Relaxed structures: Fd-3m PrPt2(110) on Fm-3m Li3Sb(110)

2 cells of PrPt2(110) on 3 of Li3Sb(110), with [001] along [1-1-2]; the film is strained by +2.9% and +2.9% in the plane and −2.2% along its normal. The learned potential PET-MAD placed the film on the substrate, for up to three pairs of terminations. DFT then relaxed up to 6 Å on each side of the interface, with the rest of the substrate held and the rest of the film rigid, and the same atoms of each slab alone.

The interface (90 Li, 20 Pr, 40 Pt and 30 Sb atoms), relaxed in r2SCAN+rVV10:
180
Lattice="4.6144 6.5257 0 -9.2287 6.5257 0 0 0 48" pbc="T T F"
Li 0.006 1.407 6.631
Li -4.608 5.12 6.638
Li 0.006 5.12 6.638
Li -4.608 7.933 6.631
Li 0.006 7.933 6.631
Li -4.608 11.645 6.638
Sb -6.916 6.53 6.691
Sb -2.302 6.53 6.691
Sb 2.312 6.53 6.691
Li -2.3 3.261 6.961
Li -6.914 9.786 6.961
Li -2.3 9.786 6.961
Sb -4.613 3.265 8.865
Sb 0.001 3.265 8.865
Sb -4.613 9.79 8.865
Li -6.921 4.956 8.99
Li -2.307 4.956 8.99
Li 2.308 4.956 8.99
Li -4.617 6.526 8.973
Li -0.003 6.526 8.973
Li 4.611 6.526 8.973
Li -6.92 8.098 8.992
Li -2.306 8.098 8.992
Li 2.308 8.098 8.992
Li 0 1.631 11.257
Li -2.307 3.263 11.257
Li 2.307 3.263 11.257
Li -4.614 4.894 11.257
Li 0 4.894 11.257
Sb -6.921 6.526 11.257
Sb -2.307 6.526 11.257
Sb 2.307 6.526 11.257
Li -4.614 8.157 11.257
Li 0 8.157 11.257
Li -2.307 9.789 11.257
Li -4.614 11.42 11.257
Li 0 0 13.564
Li -2.307 1.631 13.564
Sb -4.614 3.263 13.564
Sb 0 3.263 13.564
Li -6.921 4.894 13.564
Li -2.307 4.894 13.564
Li 2.307 4.894 13.564
Li -4.614 6.526 13.564
Li 0 6.526 13.564
Li -6.921 8.157 13.564
Li -2.307 8.157 13.564
Sb -4.614 9.789 13.564
Li 0 1.631 15.871
Li -2.307 3.263 15.871
Li 2.307 3.263 15.871
Li -4.614 4.894 15.871
Li 0 4.894 15.871
Sb -6.921 6.526 15.871
Sb -2.307 6.526 15.871
Sb 2.307 6.526 15.871
Li -4.614 8.157 15.871
Li 0 8.157 15.871
Li -2.307 9.789 15.871
Li -4.614 11.42 15.871
Li 0 0 18.178
Li -2.307 1.631 18.178
Sb -4.614 3.263 18.178
Sb 0 3.263 18.178
Li -6.921 4.894 18.178
Li -2.307 4.894 18.178
Li 2.307 4.894 18.178
Li -4.614 6.526 18.178
Li 0 6.526 18.178
Li -6.921 8.157 18.178
Li -2.307 8.157 18.178
Sb -4.614 9.789 18.178
Li 0 1.631 20.485
Li -2.307 3.263 20.485
Li 2.307 3.263 20.485
Li -4.614 4.894 20.485
Li 0 4.894 20.485
Sb -6.921 6.526 20.485
Sb -2.307 6.526 20.485
Sb 2.307 6.526 20.485
Li -4.614 8.157 20.485
Li 0 8.157 20.485
Li -2.307 9.789 20.485
Li -4.614 11.42 20.485
Li 0 0 22.793
Li -2.307 1.631 22.793
Sb -4.614 3.263 22.793
Sb 0 3.263 22.793
Li -6.921 4.894 22.793
Li -2.307 4.894 22.793
Li 2.307 4.894 22.793
Li -4.614 6.526 22.793
Li 0 6.526 22.793
Li -6.921 8.157 22.793
Li -2.307 8.157 22.793
Sb -4.614 9.789 22.793
Li -0.149 1.638 24.927
Li 0.025 4.904 25.019
Li -4.683 5.022 24.956
Sb -6.969 6.596 25.108
Sb -2.282 6.562 25.131
Li 0.08 8.116 25.06
Li -2.203 9.686 25.067
Li -4.594 11.336 25.1
Li 2.153 3.095 25.192
Sb 2.322 6.415 25.19
Li -4.61 8.143 25.188
Li -2.358 3.706 25.421
Li -0.051 0.217 27.109
Sb -4.706 3.417 27.138
Sb -0.016 3.123 27.177
Li -6.937 5.04 27.318
Li 2.168 8.234 27.308
Li -4.171 6.127 27.459
Li 0.128 6.258 27.49
Li -2.139 8.138 27.477
Li 2.396 4.696 27.565
Sb -4.446 9.808 27.678
Li -7.023 7.884 28.211
Li -2.295 4.18 28.496
Pt -4.086 12.103 29.296
Pt 0.529 4.311 29.42
Pt -3.963 7.699 29.377
Pt 0.536 8.792 29.396
Pr -2.104 10.029 30.261
Pr 2.387 6.669 30.468
Pt -3.945 5.027 30.615
Pt -6.329 6.572 30.643
Pr -1.179 6.563 30.615
Pr -5.818 9.835 30.635
Pt 0.594 1.661 30.686
Pt -1.707 3.258 30.845
Pt 0.653 4.186 32.005
Pt -4.06 7.394 31.996
Pt 0.51 9.025 31.988
Pt -4.039 12.267 31.957
Pr -1.157 1.671 33.337
Pr -5.784 4.925 33.27
Pr -2.347 4.92 33.31
Pt 2.897 4.981 33.334
Pt 0.584 6.595 33.308
Pr -6.966 8.185 33.3
Pt -1.752 8.212 33.31
Pt -4.038 9.839 33.305
Pt 0.575 4.135 34.645
Pt -4.04 7.398 34.645
Pt 0.573 9.032 34.644
Pt -4.041 12.295 34.644
Pt 0.569 1.689 35.989
Pt -1.732 3.316 35.987
Pt -4.045 4.952 35.989
Pt -6.347 6.579 35.987
Pr -1.145 6.605 35.988
Pr 2.287 6.557 35.986
Pr -2.327 9.82 35.986
Pr -5.76 9.867 35.988
Pt 0.594 4.159 37.359
Pt -4.02 7.421 37.359
Pt 0.559 9.004 37.357
Pt -4.056 12.266 37.357
Pr -1.156 1.681 38.533
Pr -5.771 4.944 38.533
Pr -2.307 4.947 38.535
Pr -6.921 8.21 38.535
Pt 2.883 4.944 38.715
Pt 0.581 6.582 38.715
Pt -1.731 8.207 38.715
Pt -4.034 9.845 38.715
Pt 0.718 4.343 40.297
Pt -3.896 7.606 40.297
Pt 0.425 8.818 40.306
Pt -4.19 12.08 40.306
Pt 0.575 1.687 40.915
Pt -1.734 3.311 40.917
Pt -4.039 4.949 40.915
Pt -6.348 6.573 40.917
Pr -1.266 6.444 41.359
Pr 2.4 6.735 41.364
Pr -5.88 9.707 41.359
Pr -2.214 9.998 41.364

The strained slab of Fd-3m PrPt2(110) alone (20 Pr and 40 Pt atoms), relaxed in r2SCAN+rVV10:
60
Lattice="4.6144 6.5257 0 -9.2287 6.5257 0 0 0 25.6" pbc="T T F"
Pt 0.646 4.254 6.971
Pt -3.974 7.521 6.971
Pt 0.308 8.684 7.031
Pt -4.302 11.952 7.031
Pr -1.314 6.382 7.747
Pr -5.919 9.659 7.778
Pr 2.287 6.585 8.016
Pr -2.321 9.843 8.017
Pt 0.546 1.658 8.374
Pt -1.742 3.297 8.373
Pt -4.069 4.92 8.372
Pt -6.357 6.561 8.374
Pt 0.606 4.164 9.537
Pt -4.005 7.424 9.537
Pt 0.563 8.993 9.563
Pt -4.051 12.256 9.563
Pr -2.275 4.99 10.845
Pr -1.153 1.683 10.869
Pr -5.766 4.945 10.869
Pt 2.898 4.953 10.854
Pt 0.585 6.587 10.859
Pr -6.892 8.249 10.85
Pt -1.716 8.218 10.856
Pt -4.032 9.849 10.856
Pt 0.594 4.144 12.188
Pt -4.02 7.407 12.188
Pt 0.593 9.041 12.187
Pt -4.022 12.303 12.187
Pt 0.589 1.697 13.532
Pt -1.713 3.324 13.53
Pt -4.026 4.96 13.532
Pt -6.327 6.587 13.53
Pr -1.126 6.613 13.531
Pr 2.306 6.565 13.529
Pr -2.308 9.828 13.529
Pr -5.74 9.876 13.531
Pt 0.614 4.167 14.902
Pt -4.001 7.43 14.902
Pt 0.578 9.012 14.9
Pt -4.036 12.275 14.9
Pr -1.137 1.69 16.076
Pr -5.751 4.952 16.076
Pr -2.287 4.956 16.078
Pr -6.902 8.219 16.078
Pt 2.903 4.952 16.259
Pt 0.6 6.591 16.258
Pt -1.711 8.215 16.259
Pt -4.014 9.853 16.258
Pt 0.738 4.351 17.84
Pt -3.877 7.614 17.84
Pt 0.444 8.826 17.849
Pt -4.17 12.089 17.849
Pt 0.595 1.695 18.458
Pt -1.714 3.319 18.46
Pt -4.02 4.958 18.458
Pt -6.328 6.582 18.46
Pr -1.246 6.452 18.902
Pr 2.42 6.743 18.907
Pr -5.861 9.715 18.902
Pr -2.194 10.006 18.907

The interface (90 Li, 20 Pr, 40 Pt and 30 Sb atoms), relaxed in r2SCAN+rVV10:
180
Lattice="4.6144 6.5257 0 -9.2287 6.5257 0 0 0 50.4" pbc="T T F"
Li 0.006 1.407 7.445
Li -4.608 7.933 7.445
Li 0.006 7.933 7.445
Li -4.608 5.12 7.453
Li 0.006 5.12 7.453
Sb -6.916 6.53 7.506
Sb -2.302 6.53 7.506
Sb 2.312 6.53 7.506
Li -4.608 11.645 7.453
Li -2.3 3.261 7.775
Li -6.914 9.786 7.775
Li -2.3 9.786 7.775
Sb -4.613 3.265 9.679
Sb 0.001 3.265 9.679
Sb -4.613 9.79 9.679
Li -6.921 4.956 9.805
Li -2.307 4.956 9.805
Li 2.308 4.956 9.805
Li -4.617 6.526 9.788
Li -0.003 6.526 9.788
Li 4.611 6.526 9.788
Li -6.92 8.098 9.806
Li -2.306 8.098 9.806
Li 2.308 8.098 9.806
Li 0 1.631 12.071
Li -2.307 3.263 12.071
Li 2.307 3.263 12.071
Li -4.614 4.894 12.071
Li 0 4.894 12.071
Sb -6.921 6.526 12.071
Sb -2.307 6.526 12.071
Sb 2.307 6.526 12.071
Li -4.614 8.157 12.071
Li 0 8.157 12.071
Li -2.307 9.789 12.071
Li -4.614 11.42 12.071
Li 0 0 14.378
Li -2.307 1.631 14.378
Sb -4.614 3.263 14.378
Sb 0 3.263 14.378
Li -6.921 4.894 14.378
Li -2.307 4.894 14.378
Li 2.307 4.894 14.378
Li -4.614 6.526 14.378
Li 0 6.526 14.378
Li -6.921 8.157 14.378
Li -2.307 8.157 14.378
Sb -4.614 9.789 14.378
Li 0 1.631 16.686
Li -2.307 3.263 16.686
Li 2.307 3.263 16.686
Li -4.614 4.894 16.686
Li 0 4.894 16.686
Sb -6.921 6.526 16.686
Sb -2.307 6.526 16.686
Sb 2.307 6.526 16.686
Li -4.614 8.157 16.686
Li 0 8.157 16.686
Li -2.307 9.789 16.686
Li -4.614 11.42 16.686
Li 0 0 18.993
Li -2.307 1.631 18.993
Sb -4.614 3.263 18.993
Sb 0 3.263 18.993
Li -6.921 4.894 18.993
Li -2.307 4.894 18.993
Li 2.307 4.894 18.993
Li -4.614 6.526 18.993
Li 0 6.526 18.993
Li -6.921 8.157 18.993
Li -2.307 8.157 18.993
Sb -4.614 9.789 18.993
Li 0 1.631 21.3
Li -2.307 3.263 21.3
Li 2.307 3.263 21.3
Li -4.614 4.894 21.3
Li 0 4.894 21.3
Sb -6.921 6.526 21.3
Sb -2.307 6.526 21.3
Sb 2.307 6.526 21.3
Li -4.614 8.157 21.3
Li 0 8.157 21.3
Li -2.307 9.789 21.3
Li -4.614 11.42 21.3
Li 0 0 23.607
Li -2.307 1.631 23.607
Sb -4.614 3.263 23.607
Sb 0 3.263 23.607
Li -6.921 4.894 23.607
Li -2.307 4.894 23.607
Li 2.307 4.894 23.607
Li -4.614 6.526 23.607
Li 0 6.526 23.607
Li -6.921 8.157 23.607
Li -2.307 8.157 23.607
Sb -4.614 9.789 23.607
Li -0.118 1.669 25.787
Li -4.719 4.886 25.801
Li -4.626 8.147 25.776
Li 0.08 4.912 25.87
Sb -2.307 6.511 25.917
Sb -6.976 6.571 25.922
Li -4.63 11.353 25.924
Sb 2.313 6.489 26.006
Li 0.056 8.141 25.977
Li -2.339 9.55 26
Li -2.231 3.62 26.124
Li -7.014 9.514 26.139
Li -4.645 6.587 27.815
Li -0.175 0.351 28.024
Li -2.449 11.434 28.003
Li -2.371 1.78 28.144
Sb 0.025 3.243 28.085
Sb -4.501 9.528 28.2
Sb -4.662 3.531 28.255
Li 2.502 4.566 28.344
Li 0.295 6.026 28.449
Li -2.195 7.692 28.391
Li -6.771 8.342 29.445
Li -2.128 4.698 29.472
Pt -2.287 9.654 29.84
Pt 2.476 6.477 29.919
Pr 0.461 8.491 31.023
Pr -4.191 11.729 31.003
Pr -0.49 2.187 31.063
Pr -5.132 5.349 31.105
Pt -2.302 6.951 31.147
Pt 0.041 5.419 31.202
Pt -4.567 8.613 31.212
Pt 2.299 3.71 31.368
Pt -2.347 4.41 32.205
Pt -6.968 7.597 32.161
Pt -2.193 9.4 32.443
Pt 2.343 6.189 32.486
Pt 0.045 0.438 33.718
Pt -4.56 3.708 33.75
Pt -6.893 5.322 33.738
Pt -2.258 2.089 33.758
Pr 0.636 3.701 33.809
Pr -0.55 6.916 33.761
Pr -4.015 7.016 33.759
Pr -5.131 10.195 33.788
Pt -2.259 4.558 35.032
Pt -6.864 7.805 35.019
Pt 2.38 6.171 35.096
Pt -2.242 9.409 35.082
Pr -0.54 2.05 36.403
Pt 2.356 3.708 36.407
Pr -5.155 5.313 36.403
Pt 0.055 5.335 36.405
Pt -2.258 6.971 36.407
Pt -4.56 8.598 36.405
Pr 0.642 8.624 36.405
Pr -3.973 11.886 36.405
Pt 2.386 6.185 37.717
Pt -2.228 9.448 37.717
Pt -2.255 4.517 37.806
Pt -6.87 7.779 37.806
Pr 0.606 3.676 39.01
Pr -4.008 6.939 39.01
Pr -0.515 6.984 38.999
Pr -5.129 10.247 38.999
Pt 0.064 0.445 39.135
Pt -2.246 2.081 39.131
Pt -4.551 3.708 39.135
Pt -6.861 5.344 39.131
Pt 2.381 6.172 40.376
Pt -2.233 9.435 40.376
Pt -2.41 4.293 40.741
Pt -7.025 7.556 40.741
Pt 2.351 3.658 41.421
Pt 0.017 5.318 41.423
Pt -2.263 6.921 41.421
Pt -4.597 8.581 41.423
Pr -0.403 2.264 41.969
Pr -5.018 5.526 41.969
Pr 0.48 8.411 42.046
Pr -4.135 11.674 42.046
Pt 2.662 6.596 42.936
Pt -1.952 9.858 42.936

The strained slab of Fd-3m PrPt2(110) alone (20 Pr and 40 Pt atoms), relaxed in r2SCAN+rVV10:
60
Lattice="4.6144 6.5257 0 -9.2287 6.5257 0 0 0 26.88" pbc="T T F"
Pt 2.614 6.528 6.939
Pt -2 9.792 6.939
Pr 0.492 8.414 7.992
Pr -4.122 11.679 7.993
Pr -0.494 2.128 8.083
Pr -5.107 5.39 8.084
Pt 2.321 3.616 8.44
Pt -0.014 5.28 8.44
Pt -2.293 6.878 8.44
Pt -4.628 8.542 8.44
Pt -2.417 4.285 9.203
Pt -7.032 7.548 9.202
Pt 2.345 6.12 9.487
Pt -2.27 9.383 9.487
Pt 0.025 0.387 10.77
Pt -2.291 2.023 10.769
Pt -4.589 3.65 10.769
Pt -6.905 5.286 10.769
Pr 0.602 3.659 10.864
Pr -4.013 6.922 10.865
Pr -0.549 6.925 10.855
Pr -5.164 10.189 10.854
Pt -2.276 4.482 12.082
Pt 2.341 6.116 12.12
Pt -6.89 7.745 12.082
Pt -2.273 9.379 12.12
Pr -0.562 2.004 13.451
Pt 2.334 3.662 13.454
Pr -5.176 5.267 13.451
Pt 0.033 5.289 13.453
Pt -2.28 6.925 13.454
Pt -4.581 8.552 13.453
Pr 0.62 8.578 13.453
Pr -3.994 11.841 13.453
Pt 2.365 6.139 14.765
Pt -2.249 9.402 14.765
Pt -2.277 4.471 14.854
Pt -6.891 7.734 14.854
Pr -0.536 6.938 16.047
Pr -5.151 10.201 16.047
Pr 0.585 3.63 16.058
Pr -4.03 6.893 16.058
Pt 0.043 0.399 16.182
Pt -2.268 2.035 16.179
Pt -4.572 3.662 16.182
Pt -6.882 5.298 16.179
Pt 2.36 6.126 17.424
Pt -2.255 9.389 17.424
Pt -2.432 4.247 17.789
Pt -7.046 7.51 17.789
Pt 2.33 3.612 18.469
Pt -0.004 5.272 18.471
Pt -2.285 6.875 18.469
Pt -4.619 8.535 18.471
Pr -0.425 2.218 19.017
Pr -5.039 5.481 19.017
Pr 0.458 8.366 19.094
Pr -4.156 11.628 19.094
Pt 2.641 6.55 19.983
Pt -1.973 9.813 19.983

The interface (90 Li, 20 Pr, 40 Pt and 30 Sb atoms), relaxed in r2SCAN+rVV10:
180
Lattice="4.6144 6.5257 0 -9.2287 6.5257 0 0 0 50.4" pbc="T T F"
Li 0.006 1.407 7.568
Li -4.608 5.12 7.575
Li 0.006 5.12 7.575
Sb -6.916 6.53 7.628
Sb -2.302 6.53 7.628
Sb 2.312 6.53 7.628
Li -4.608 7.933 7.568
Li 0.006 7.933 7.568
Li -4.608 11.645 7.575
Li -2.3 3.261 7.898
Li -6.914 9.786 7.898
Li -2.3 9.786 7.898
Sb -4.613 3.265 9.802
Sb 0.001 3.265 9.802
Sb -4.613 9.79 9.802
Li -6.921 4.956 9.927
Li -2.307 4.956 9.927
Li 2.308 4.956 9.927
Li -4.617 6.526 9.91
Li -0.003 6.526 9.91
Li 4.611 6.526 9.91
Li -6.92 8.098 9.929
Li -2.306 8.098 9.929
Li 2.308 8.098 9.929
Li 0 1.631 12.194
Li -2.307 3.263 12.194
Li 2.307 3.263 12.194
Li -4.614 4.894 12.194
Li 0 4.894 12.194
Sb -6.921 6.526 12.194
Sb -2.307 6.526 12.194
Sb 2.307 6.526 12.194
Li -4.614 8.157 12.194
Li 0 8.157 12.194
Li -2.307 9.789 12.194
Li -4.614 11.42 12.194
Li 0 0 14.501
Li -2.307 1.631 14.501
Sb -4.614 3.263 14.501
Sb 0 3.263 14.501
Li -6.921 4.894 14.501
Li -2.307 4.894 14.501
Li 2.307 4.894 14.501
Li -4.614 6.526 14.501
Li 0 6.526 14.501
Li -6.921 8.157 14.501
Li -2.307 8.157 14.501
Sb -4.614 9.789 14.501
Li 0 1.631 16.808
Li -2.307 3.263 16.808
Li 2.307 3.263 16.808
Li -4.614 4.894 16.808
Li 0 4.894 16.808
Sb -6.921 6.526 16.808
Sb -2.307 6.526 16.808
Sb 2.307 6.526 16.808
Li -4.614 8.157 16.808
Li 0 8.157 16.808
Li -2.307 9.789 16.808
Li -4.614 11.42 16.808
Li 0 0 19.115
Li -2.307 1.631 19.115
Sb -4.614 3.263 19.115
Sb 0 3.263 19.115
Li -6.921 4.894 19.115
Li -2.307 4.894 19.115
Li 2.307 4.894 19.115
Li -4.614 6.526 19.115
Li 0 6.526 19.115
Li -6.921 8.157 19.115
Li -2.307 8.157 19.115
Sb -4.614 9.789 19.115
Li 0 1.631 21.422
Li -2.307 3.263 21.422
Li 2.307 3.263 21.422
Li -4.614 4.894 21.422
Li 0 4.894 21.422
Sb -6.921 6.526 21.422
Sb -2.307 6.526 21.422
Sb 2.307 6.526 21.422
Li -4.614 8.157 21.422
Li 0 8.157 21.422
Li -2.307 9.789 21.422
Li -4.614 11.42 21.422
Li 0 0 23.73
Li -2.307 1.631 23.73
Sb -4.614 3.263 23.73
Sb 0 3.263 23.73
Li -6.921 4.894 23.73
Li -2.307 4.894 23.73
Li 2.307 4.894 23.73
Li -4.614 6.526 23.73
Li 0 6.526 23.73
Li -6.921 8.157 23.73
Li -2.307 8.157 23.73
Sb -4.614 9.789 23.73
Li -4.546 4.836 25.891
Li -4.697 8.216 25.89
Li 0.09 1.559 26.029
Li -0.105 4.966 26.034
Li -0.07 8.159 26.003
Li -4.562 11.42 26.007
Sb -6.893 6.423 26.06
Sb 2.299 6.525 26.078
Sb -2.35 6.63 26.061
Li -2.305 2.866 26.267
Li 2.285 3.65 26.254
Li -2.317 9.79 26.453
Li -4.623 6.528 27.88
Li -2.277 4.89 28.059
Li -6.971 8.162 28.061
Sb -4.641 9.669 28.25
Sb -0.011 3.259 28.303
Sb -4.609 3.386 28.253
Li 3.879 6.188 28.471
Li 0.717 6.899 28.472
Li -2.118 8.147 29.178
Li -2.524 11.439 29.176
Li -2.403 2.291 29.515
Li 2.382 4.255 29.504
Pr 0.472 1.56 31.033
Pr -0.494 4.984 31.027
Pt 2.293 6.535 31.043
Pr -4.168 4.761 31.078
Pt -0.033 8.096 31.1
Pr -5.084 8.31 31.078
Pt -4.607 11.504 31.105
Pt -2.322 9.798 31.346
Pt -2.262 2.528 32.136
Pt 2.236 4.017 32.135
Pt -6.837 5.9 32.051
Pt -2.415 7.171 32.05
Pt -0.014 3.276 33.582
Pt -2.329 4.888 33.617
Pt -4.628 6.538 33.625
Pt -6.93 8.185 33.618
Pr 4.014 6.479 33.66
Pr 0.561 6.598 33.657
Pr -4.036 9.837 33.722
Pr -0.615 9.766 33.723
Pt -2.296 2.455 34.915
Pt 2.267 4.095 34.916
Pt -6.946 5.719 34.873
Pt -2.312 7.356 34.876
Pr 0.575 1.667 36.255
Pr -4.039 4.929 36.255
Pr -0.607 4.882 36.253
Pt 2.29 6.54 36.256
Pr -5.221 8.145 36.253
Pt -0.012 8.166 36.255
Pt -2.325 9.802 36.256
Pt -4.626 11.429 36.255
Pt -2.321 2.463 37.597
Pt 2.295 4.092 37.598
Pt -6.935 5.726 37.597
Pt -2.319 7.354 37.598
Pt -0.011 3.274 38.94
Pt -2.319 4.906 38.936
Pt -4.625 6.537 38.94
Pt -6.933 8.169 38.936
Pr 0.521 6.491 38.976
Pr 4.05 6.588 38.975
Pr -4.094 9.754 38.976
Pr -0.565 9.851 38.975
Pt -2.298 2.488 40.236
Pt 2.275 4.054 40.241
Pt -6.912 5.751 40.236
Pt -2.339 7.317 40.241
Pt 2.279 6.536 41.46
Pt -0.018 8.177 41.464
Pt -2.335 9.799 41.46
Pt -4.632 11.44 41.464
Pr 0.424 1.487 42.203
Pr -4.191 4.75 42.203
Pr -0.493 5.087 42.202
Pr -5.108 8.349 42.202
Pt -2.186 2.691 42.797
Pt 2.11 3.881 42.804
Pt -6.801 5.954 42.797
Pt -2.504 7.144 42.804

The strained slab of Fd-3m PrPt2(110) alone (20 Pr and 40 Pt atoms), relaxed in r2SCAN+rVV10:
60
Lattice="4.6144 6.5257 0 -9.2287 6.5257 0 0 0 25.6" pbc="T T F"
Pr 0.455 1.494 6.967
Pr -4.159 4.756 6.967
Pr -0.49 5.051 6.966
Pr -5.105 8.313 6.966
Pt 2.289 6.534 7.294
Pt -0.017 8.167 7.294
Pt -2.325 9.797 7.294
Pt -4.631 11.43 7.294
Pt -2.212 2.613 8.015
Pt 2.179 3.929 8.015
Pt -6.826 5.876 8.015
Pt -2.435 7.192 8.015
Pt -0.016 3.27 9.529
Pt -2.323 4.903 9.529
Pt -4.631 6.533 9.529
Pt -6.937 8.165 9.529
Pr 0.568 6.546 9.691
Pr 4.011 6.52 9.692
Pr -4.046 9.809 9.691
Pr -0.604 9.783 9.692
Pt -2.31 2.476 10.855
Pt 2.275 4.066 10.857
Pt -6.924 5.739 10.855
Pt -2.339 7.329 10.857
Pr 0.573 1.663 12.215
Pr -4.042 4.926 12.215
Pr -0.609 4.878 12.213
Pt 2.287 6.536 12.217
Pr -5.224 8.141 12.213
Pt -0.014 8.162 12.215
Pt -2.327 9.798 12.217
Pt -4.629 11.425 12.215
Pt -2.323 2.459 13.557
Pt 2.293 4.088 13.558
Pt -6.937 5.722 13.557
Pt -2.322 7.351 13.558
Pt -0.013 3.27 14.9
Pt -2.321 4.902 14.896
Pt -4.628 6.533 14.9
Pr 0.518 6.487 14.936
Pr 4.048 6.584 14.935
Pt -6.936 8.165 14.896
Pr -4.096 9.75 14.936
Pr -0.567 9.847 14.935
Pt -2.3 2.485 16.196
Pt 2.273 4.05 16.201
Pt -6.915 5.747 16.196
Pt -2.341 7.313 16.201
Pt 2.277 6.532 17.42
Pt -0.02 8.174 17.424
Pt -2.338 9.795 17.42
Pt -4.634 11.436 17.424
Pr 0.422 1.483 18.163
Pr -4.193 4.746 18.163
Pr -0.496 5.083 18.162
Pr -5.11 8.345 18.162
Pt -2.189 2.687 18.758
Pt 2.108 3.877 18.764
Pt -6.803 5.95 18.758
Pt -2.506 7.14 18.764
